Relaxed structures from a DFT study of a free-standing (101) film of 12 cation layers cut from polar orthorhombic (Pca21) ZrO2; polar axis c, with 1 × (OH⁻ added on the positive face and H⁺ added on the negative face) per 37 Å² cell

They can include metastable forms, forms that only their symmetry keeps from distorting, and reference structures, such as a clean host or a free molecule. Many lattices were held, and may come from another functional. Learned potentials proposed many of the starting structures, and made any amorphous part.

A film (2 H, 49 O and 24 Zr atoms), relaxed in r2SCAN+rVV10:
75
Lattice="5.0622 0 0 0 7.3253 0 0 0 36.3" pbc="T T F"
H 4.08 1.521 6.993
O 1.786 6.024 7.285
O 4.403 1.083 7.786
O 2.024 2.343 8.026
Zr 1.269 0.4 8.315
Zr 1.221 4.359 8.25
O 4.367 3.954 8.433
O 0.506 6.13 9.446
Zr 3.665 2.314 9.642
O 2.75 0.202 9.824
O 2.254 4.066 9.964
O 0.395 1.44 10.095
Zr 3.796 5.625 10.247
O 4.618 3.959 11.057
Zr 1.364 0.329 11.623
O 2.773 2.048 11.636
O 2.325 5.657 11.871
O 4.627 6.693 11.889
Zr 1.363 3.694 11.954
O 0.442 1.982 12.765
Zr 3.696 5.737 13.548
O 2.301 0.189 13.554
O 0.39 4.696 13.645
Zr 3.711 1.812 13.706
O 2.732 3.704 13.673
O 4.64 0.089 14.558
Zr 1.337 3.821 15.34
O 4.67 2.761 15.441
O 2.711 5.602 15.402
O 2.319 1.823 15.508
Zr 1.339 7.263 15.559
O 0.358 5.502 16.33
Zr 3.696 1.932 17.152
O 2.321 3.71 17.228
O 0.361 0.856 17.275
O 2.719 7.248 17.343
Zr 3.699 5.358 17.394
O 4.684 3.6 18.146
Zr 1.344 0.036 18.988
O 2.72 1.815 19.052
O 4.685 6.273 19.101
Zr 1.341 3.46 19.219
O 2.321 5.349 19.178
O 0.356 1.701 19.972
Zr 3.701 5.461 20.817
O 0.354 4.369 20.932
O 2.324 7.246 20.88
Zr 3.697 1.561 21.037
O 2.722 3.451 21.012
O 4.688 7.13 21.799
Zr 1.352 3.566 22.659
O 2.715 5.358 22.708
O 2.323 1.552 22.835
O 4.696 2.463 22.758
Zr 1.336 6.997 22.878
O 0.354 5.228 23.629
Zr 3.706 1.687 24.458
O 2.355 3.461 24.521
O 0.345 0.557 24.597
Zr 3.692 5.083 24.685
O 2.73 6.984 24.675
O 4.71 3.325 25.465
Zr 1.362 7.072 26.307
O 2.664 1.578 26.357
O 4.678 5.993 26.43
O 2.321 5.081 26.487
Zr 1.28 3.256 26.683
O 0.308 1.384 27.31
Zr 3.733 5.181 28.086
Zr 3.613 1.327 28.179
O 0.322 4.142 28.211
O 2.357 7.032 28.172
O 2.874 3.19 28.422
O 4.553 6.862 29.249
H 0.459 6.849 29.307

A film (2 H, 49 O and 24 Zr atoms), relaxed in r2SCAN+rVV10:
75
Lattice="5.0622 0 0 0 7.3253 0 0 0 37.3" pbc="T T F"
H 4.736 0.512 7.006
O 0.34 0.402 7.678
O 2.611 5.785 8.972
O 2.315 2.173 9.133
Zr 1.397 4.107 9.246
Zr 1.462 0.223 9.274
O 4.585 3.582 9.413
O 0.413 5.961 10.119
Zr 3.718 2.269 10.8
O 0.396 1.229 10.885
O 2.81 0.212 10.955
O 2.244 3.963 11.002
Zr 3.735 5.608 11.013
O 4.61 3.956 12.001
Zr 1.365 0.313 12.624
O 2.736 2.073 12.706
O 2.314 5.658 12.814
O 4.677 6.62 12.772
Zr 1.329 3.736 12.97
O 0.38 1.97 13.657
O 2.316 0.188 14.537
Zr 3.704 5.751 14.453
O 0.381 4.691 14.645
Zr 3.703 1.824 14.705
O 2.726 3.725 14.674
O 4.678 0.081 15.483
Zr 1.359 3.839 16.339
O 4.699 2.751 16.419
O 2.743 5.617 16.371
O 2.335 1.824 16.497
Zr 1.354 7.257 16.535
O 0.388 5.513 17.326
Zr 3.718 1.937 18.138
O 2.347 3.717 18.212
O 0.373 0.85 18.253
O 2.737 7.254 18.328
Zr 3.716 5.369 18.368
O 4.709 3.604 19.121
Zr 1.361 0.039 19.968
O 2.736 1.821 20.036
O 4.704 6.276 20.085
Zr 1.359 3.466 20.205
O 2.34 5.354 20.159
O 0.372 1.705 20.951
Zr 3.719 5.466 21.798
O 0.372 4.372 21.915
O 2.341 7.249 21.863
Zr 3.715 1.563 22.021
O 2.741 3.454 21.997
O 4.706 7.132 22.781
Zr 1.371 3.568 23.642
O 4.715 2.464 23.741
O 2.734 5.361 23.691
O 2.342 1.553 23.819
Zr 1.354 6.999 23.862
O 0.372 5.23 24.613
Zr 3.724 1.69 25.443
O 2.375 3.464 25.504
O 0.362 0.558 25.581
Zr 3.711 5.085 25.67
O 2.748 6.986 25.661
O 4.729 3.326 26.45
O 2.68 1.582 27.343
Zr 1.379 7.074 27.291
O 4.696 5.993 27.417
O 2.338 5.081 27.473
Zr 1.297 3.258 27.671
O 0.323 1.385 28.295
Zr 3.749 5.182 29.074
Zr 3.63 1.328 29.166
O 0.338 4.143 29.199
O 2.374 7.034 29.156
O 2.89 3.192 29.412
O 4.569 6.864 30.238
H 0.474 6.85 30.294
